Relaxed structures from a DFT study of MoCl5 adsorbed on Si-terminated tetragonal MoSi2(112)

They can include metastable forms and reference structures, such as a clean host or a free molecule. Learned potentials proposed many of the starting structures, and made any amorphous part.

A slab (Cl5Mo25Si60, net moment 1.1 μB), relaxed in rev-vdW-DF2 with the first 48 atoms held:
90
Lattice="12.8556 0 0 -3.222 9.6417 0 0 0 25" pbc="T T F"
Si 3.178 3.18 6
Si 9.606 3.18 6
Si -0.039 6.394 6
Si 6.389 6.394 6
Si 3.172 9.608 6
Si 9.6 9.608 6
Si 5.609 2.397 6.673
Si 12.036 2.397 6.673
Si 2.392 5.611 6.673
Si 8.82 5.611 6.673
Si -0.825 8.825 6.673
Si 5.603 8.825 6.673
Mo 1.581 1.583 7.321
Mo 8.009 1.583 7.321
Mo 4.793 4.797 7.321
Mo 11.22 4.797 7.321
Mo 1.576 8.011 7.321
Mo 8.004 8.011 7.321
Si 3.982 0.769 7.968
Si 10.41 0.769 7.968
Si 0.765 3.983 7.968
Si 7.193 3.983 7.968
Si 3.977 7.197 7.968
Si 10.404 7.197 7.968
Si 3.196 3.199 8.641
Si 9.624 3.199 8.641
Si -0.02 6.413 8.641
Si 6.407 6.413 8.641
Si 3.191 9.627 8.641
Si 9.619 9.627 8.641
Mo 5.597 2.385 9.289
Mo 12.024 2.385 9.289
Mo 2.38 5.599 9.289
Mo 8.808 5.599 9.289
Mo -0.836 8.813 9.289
Mo 5.591 8.813 9.289
Si 1.57 1.571 9.937
Si 7.997 1.571 9.937
Si 4.781 4.785 9.937
Si 11.209 4.785 9.937
Si 1.564 7.999 9.937
Si 7.992 7.999 9.937
Si 4 0.787 10.609
Si 10.428 0.787 10.609
Si 0.784 4.001 10.609
Si 7.212 4.001 10.609
Si 3.995 7.215 10.609
Si 10.423 7.215 10.609
Mo 3.189 3.187 11.248
Mo 9.626 3.187 11.249
Mo -0.027 6.401 11.265
Mo 6.419 6.406 11.28
Mo 3.179 9.639 11.267
Mo 9.61 9.618 11.265
Si 5.609 2.401 11.843
Si 5.612 8.836 11.841
Si 12.047 2.414 11.852
Si 2.372 5.63 11.866
Si 8.838 5.598 11.872
Si -0.821 8.831 11.85
Si 4.788 4.741 12.64
Si 1.579 1.557 12.725
Si 8.024 1.588 12.715
Si 8.018 8.012 12.709
Si 11.218 4.788 12.767
Si 1.587 7.983 12.75
Mo 7.233 3.997 13.142
Mo 4.023 7.265 13.101
Mo 4.026 0.803 13.186
Mo 10.441 0.792 13.173
Mo 0.82 4.012 13.193
Mo 10.426 7.219 13.166
Si 3.203 3.083 13.828
Si 9.628 3.171 13.845
Si -0.012 6.327 13.89
Si 6.273 6.295 13.861
Si 3.217 9.556 13.869
Si 9.627 9.564 13.873
Si -0.679 2.346 14.312
Si -0.621 8.708 14.3
Si 5.972 2.242 14.399
Si 3.06 5.377 14.426
Si 5.773 8.739 14.39
Si 8.878 5.587 14.456
Mo 6.727 5.369 16.093
Cl 4.11 5.257 16.402
Cl 6.336 2.759 16.498
Cl 6.452 7.847 16.488
Cl 9.124 5.258 16.668
Cl 6.468 5.31 18.451

A slab (Cl5Mo25Si60, net moment 2.3 μB), relaxed in rev-vdW-DF2 with the first 48 atoms held:
90
Lattice="12.8556 0 0 -3.222 9.6417 0 0 0 25" pbc="T T F"
Si 3.178 3.18 6
Si 9.606 3.18 6
Si -0.039 6.394 6
Si 6.389 6.394 6
Si 3.172 9.608 6
Si 9.6 9.608 6
Si 5.609 2.397 6.673
Si 12.036 2.397 6.673
Si 2.392 5.611 6.673
Si 8.82 5.611 6.673
Si -0.825 8.825 6.673
Si 5.603 8.825 6.673
Mo 1.581 1.583 7.321
Mo 8.009 1.583 7.321
Mo 4.793 4.797 7.321
Mo 11.22 4.797 7.321
Mo 1.576 8.011 7.321
Mo 8.004 8.011 7.321
Si 3.982 0.769 7.968
Si 10.41 0.769 7.968
Si 0.765 3.983 7.968
Si 7.193 3.983 7.968
Si 3.977 7.197 7.968
Si 10.404 7.197 7.968
Si 3.196 3.199 8.641
Si 9.624 3.199 8.641
Si -0.02 6.413 8.641
Si 6.407 6.413 8.641
Si 3.191 9.627 8.641
Si 9.619 9.627 8.641
Mo 5.597 2.385 9.289
Mo 12.024 2.385 9.289
Mo 2.38 5.599 9.289
Mo 8.808 5.599 9.289
Mo -0.836 8.813 9.289
Mo 5.591 8.813 9.289
Si 1.57 1.571 9.937
Si 7.997 1.571 9.937
Si 4.781 4.785 9.937
Si 11.209 4.785 9.937
Si 1.564 7.999 9.937
Si 7.992 7.999 9.937
Si 4 0.787 10.609
Si 10.428 0.787 10.609
Si 0.784 4.001 10.609
Si 7.212 4.001 10.609
Si 3.995 7.215 10.609
Si 10.423 7.215 10.609
Mo -0.037 6.404 11.245
Mo 3.185 3.198 11.27
Mo 9.62 3.197 11.264
Mo 6.411 6.407 11.258
Mo 3.173 9.625 11.258
Mo 9.615 9.625 11.274
Si 5.627 2.392 11.845
Si 2.403 5.6 11.845
Si 8.824 5.613 11.844
Si -0.819 8.823 11.838
Si 5.613 8.837 11.845
Si 12.047 2.399 11.85
Si 1.577 1.596 12.73
Si 4.777 4.822 12.728
Si 11.194 4.807 12.706
Si 1.54 8.008 12.674
Si 7.984 8.027 12.722
Si 7.972 1.573 12.801
Mo 4.02 7.242 13.102
Mo 4.011 0.797 13.151
Mo 10.436 0.809 13.175
Mo 0.8 4.038 13.192
Mo 7.218 4.019 13.159
Mo -2.421 7.245 13.179
Si -0.127 6.429 13.819
Si 12.772 0.003 13.872
Si 3.106 3.208 13.88
Si 9.545 3.219 13.87
Si 6.319 6.441 13.873
Si 3.097 9.568 13.874
Si 11.927 2.618 14.305
Si 8.7 5.823 14.293
Si 5.41 2.689 14.366
Si 2.184 6.111 14.382
Si -0.944 9.134 14.388
Si 5.443 9.068 14.396
Mo 2.046 9.504 16.216
Cl 2.007 6.955 16.47
Cl -0.514 9.268 16.546
Cl 5.405 2.309 16.568
Cl 4.559 9.35 16.559
Cl 2.032 9.385 18.57

A slab (Cl5Mo25Si60), relaxed in rev-vdW-DF2 with the first 48 atoms held:
90
Lattice="12.8556 0 0 -3.222 9.6417 0 0 0 25" pbc="T T F"
Si 3.178 3.18 6
Si 9.606 3.18 6
Si -0.039 6.394 6
Si 6.389 6.394 6
Si 3.172 9.608 6
Si 9.6 9.608 6
Si 5.609 2.397 6.673
Si 12.036 2.397 6.673
Si 2.392 5.611 6.673
Si 8.82 5.611 6.673
Si -0.825 8.825 6.673
Si 5.603 8.825 6.673
Mo 1.581 1.583 7.321
Mo 8.009 1.583 7.321
Mo 4.793 4.797 7.321
Mo 11.22 4.797 7.321
Mo 1.576 8.011 7.321
Mo 8.004 8.011 7.321
Si 3.982 0.769 7.968
Si 10.41 0.769 7.968
Si 0.765 3.983 7.968
Si 7.193 3.983 7.968
Si 3.977 7.197 7.968
Si 10.404 7.197 7.968
Si 3.196 3.199 8.641
Si 9.624 3.199 8.641
Si -0.02 6.413 8.641
Si 6.407 6.413 8.641
Si 3.191 9.627 8.641
Si 9.619 9.627 8.641
Mo 5.597 2.385 9.289
Mo 12.024 2.385 9.289
Mo 2.38 5.599 9.289
Mo 8.808 5.599 9.289
Mo -0.836 8.813 9.289
Mo 5.591 8.813 9.289
Si 1.57 1.571 9.937
Si 7.997 1.571 9.937
Si 4.781 4.785 9.937
Si 11.209 4.785 9.937
Si 1.564 7.999 9.937
Si 7.992 7.999 9.937
Si 4 0.787 10.609
Si 10.428 0.787 10.609
Si 0.784 4.001 10.609
Si 7.212 4.001 10.609
Si 3.995 7.215 10.609
Si 10.423 7.215 10.609
Mo 9.615 3.189 11.249
Mo 6.412 6.406 11.241
Mo 9.608 9.628 11.245
Mo 3.196 3.197 11.251
Mo -0.031 6.405 11.271
Mo 3.188 9.623 11.252
Si 5.623 2.4 11.848
Si 5.609 8.838 11.845
Si 12.048 2.384 11.889
Si 2.389 5.605 11.862
Si 8.808 5.616 11.891
Si -0.831 8.83 11.863
Si 11.218 4.795 12.538
Si 8.021 1.59 12.742
Si 1.563 1.58 12.805
Si 4.769 4.794 12.761
Si 1.577 8.023 12.763
Si 8.01 7.983 12.768
Mo 4.016 0.806 13.137
Mo 4.004 7.234 13.131
Mo 10.459 0.809 13.168
Mo 0.783 4.017 13.166
Mo 7.235 4.028 13.173
Mo 10.443 7.211 13.165
Si 6.371 6.364 13.824
Si 9.594 9.58 13.829
Si 3.15 3.196 13.857
Si 9.667 3.236 13.903
Si -0.03 6.416 13.914
Si 3.175 9.604 13.858
Si 5.648 2.448 14.309
Si 5.693 8.84 14.302
Si 2.409 5.72 14.456
Si -0.77 8.905 14.459
Si -0.828 2.493 14.562
Si 8.934 5.601 14.578
Mo -1.533 4.887 15.099
Cl -0.472 1.822 16.541
Cl 2.513 5.729 16.544
Cl 8.169 6.047 16.512
Cl -0.729 8.956 16.543
Cl -1.217 5.357 17.281

A slab (Cl5Mo25Si60), relaxed in rev-vdW-DF2 with the first 48 atoms held:
90
Lattice="12.8556 0 0 -3.222 9.6417 0 0 0 25" pbc="T T F"
Si 3.178 3.18 6
Si 9.606 3.18 6
Si -0.039 6.394 6
Si 6.389 6.394 6
Si 3.172 9.608 6
Si 9.6 9.608 6
Si 5.609 2.397 6.673
Si 12.036 2.397 6.673
Si 2.392 5.611 6.673
Si 8.82 5.611 6.673
Si -0.825 8.825 6.673
Si 5.603 8.825 6.673
Mo 1.581 1.583 7.321
Mo 8.009 1.583 7.321
Mo 4.793 4.797 7.321
Mo 11.22 4.797 7.321
Mo 1.576 8.011 7.321
Mo 8.004 8.011 7.321
Si 3.982 0.769 7.968
Si 10.41 0.769 7.968
Si 0.765 3.983 7.968
Si 7.193 3.983 7.968
Si 3.977 7.197 7.968
Si 10.404 7.197 7.968
Si 3.196 3.199 8.641
Si 9.624 3.199 8.641
Si -0.02 6.413 8.641
Si 6.407 6.413 8.641
Si 3.191 9.627 8.641
Si 9.619 9.627 8.641
Mo 5.597 2.385 9.289
Mo 12.024 2.385 9.289
Mo 2.38 5.599 9.289
Mo 8.808 5.599 9.289
Mo -0.836 8.813 9.289
Mo 5.591 8.813 9.289
Si 1.57 1.571 9.937
Si 7.997 1.571 9.937
Si 4.781 4.785 9.937
Si 11.209 4.785 9.937
Si 1.564 7.999 9.937
Si 7.992 7.999 9.937
Si 4 0.787 10.609
Si 10.428 0.787 10.609
Si 0.784 4.001 10.609
Si 7.212 4.001 10.609
Si 3.995 7.215 10.609
Si 10.423 7.215 10.609
Mo -0.035 6.397 11.232
Mo 3.19 3.196 11.272
Mo 9.619 3.192 11.271
Mo 6.409 6.401 11.279
Mo 3.186 9.624 11.266
Mo 9.613 9.63 11.286
Si 5.606 2.393 11.843
Si 12.012 2.42 11.835
Si 2.382 5.629 11.837
Si 8.842 5.591 11.832
Si -0.811 8.818 11.833
Si 5.61 8.813 11.846
Si 1.592 1.594 12.688
Si 7.987 1.569 12.704
Si 4.792 4.794 12.705
Si 11.21 4.789 12.73
Si 8.009 8.023 12.707
Si 1.581 8.014 12.76
Mo 0.766 4.023 13.149
Mo 4.001 0.812 13.18
Mo 10.447 0.801 13.174
Mo 7.233 4.009 13.168
Mo -2.401 7.197 13.152
Mo 4.01 7.225 13.182
Si 0.013 6.429 13.786
Si 9.574 3.144 13.854
Si 3.142 3.186 13.883
Si 6.355 6.418 13.88
Si 3.138 9.623 13.887
Si 9.636 9.553 13.89
Si -0.582 2.253 14.346
Si 5.603 2.508 14.304
Si 8.687 5.837 14.348
Si 5.542 8.994 14.309
Si 2.477 5.578 14.396
Si -0.757 8.826 14.393
Mo -1.118 5.299 15.686
Cl -0.927 2.812 16.414
Cl 1.516 5.465 16.396
Cl 9.245 5.509 16.42
Cl -0.928 7.925 16.409
Cl -1.043 5.368 18.063

A slab (Cl5Mo25Si60, net moment 1 μB), relaxed in rev-vdW-DF2 with the first 48 atoms held:
90
Lattice="12.8556 0 0 -3.222 9.6417 0 0 0 25" pbc="T T F"
Si 3.178 3.18 6
Si 9.606 3.18 6
Si -0.039 6.394 6
Si 6.389 6.394 6
Si 3.172 9.608 6
Si 9.6 9.608 6
Si 5.609 2.397 6.673
Si 12.036 2.397 6.673
Si 2.392 5.611 6.673
Si 8.82 5.611 6.673
Si -0.825 8.825 6.673
Si 5.603 8.825 6.673
Mo 1.581 1.583 7.321
Mo 8.009 1.583 7.321
Mo 4.793 4.797 7.321
Mo 11.22 4.797 7.321
Mo 1.576 8.011 7.321
Mo 8.004 8.011 7.321
Si 3.982 0.769 7.968
Si 10.41 0.769 7.968
Si 0.765 3.983 7.968
Si 7.193 3.983 7.968
Si 3.977 7.197 7.968
Si 10.404 7.197 7.968
Si 3.196 3.199 8.641
Si 9.624 3.199 8.641
Si -0.02 6.413 8.641
Si 6.407 6.413 8.641
Si 3.191 9.627 8.641
Si 9.619 9.627 8.641
Mo 5.597 2.385 9.289
Mo 12.024 2.385 9.289
Mo 2.38 5.599 9.289
Mo 8.808 5.599 9.289
Mo -0.836 8.813 9.289
Mo 5.591 8.813 9.289
Si 1.57 1.571 9.937
Si 7.997 1.571 9.937
Si 4.781 4.785 9.937
Si 11.209 4.785 9.937
Si 1.564 7.999 9.937
Si 7.992 7.999 9.937
Si 4 0.787 10.609
Si 10.428 0.787 10.609
Si 0.784 4.001 10.609
Si 7.212 4.001 10.609
Si 3.995 7.215 10.609
Si 10.423 7.215 10.609
Mo 3.191 3.187 11.253
Mo 9.629 3.2 11.302
Mo -0.02 6.406 11.254
Mo 6.395 6.408 11.258
Mo 3.181 9.618 11.266
Mo 9.615 9.623 11.261
Si 12.031 2.409 11.837
Si 2.393 5.617 11.84
Si -0.826 8.83 11.845
Si 5.601 8.82 11.841
Si 5.613 2.397 11.854
Si 8.831 5.6 11.876
Si 1.59 1.571 12.71
Si 7.985 1.572 12.738
Si 4.793 4.773 12.745
Si 11.237 4.812 12.726
Si 1.583 8.004 12.709
Si 7.999 8.011 12.715
Mo 10.447 0.794 13.146
Mo 0.805 4.005 13.15
Mo -2.419 7.243 13.135
Mo 4.011 0.803 13.164
Mo 7.211 4 13.163
Mo 4.01 7.229 13.181
Si 3.186 3.156 13.839
Si 6.366 6.383 13.833
Si 9.591 3.092 13.92
Si -0.02 6.352 13.863
Si 3.152 9.639 13.868
Si 9.628 9.574 13.859
Si 2.49 5.57 14.307
Si -0.648 8.729 14.307
Si 5.608 8.94 14.307
Si -0.623 2.268 14.36
Si 8.732 5.814 14.401
Si 5.614 2.479 14.482
Mo 9.88 4.36 16.093
Cl 11.622 2.481 16.471
Cl 5.374 2.44 16.566
Cl 8.4 6.271 16.642
Cl -1.195 5.654 16.812
Cl 8.58 3.096 17.456
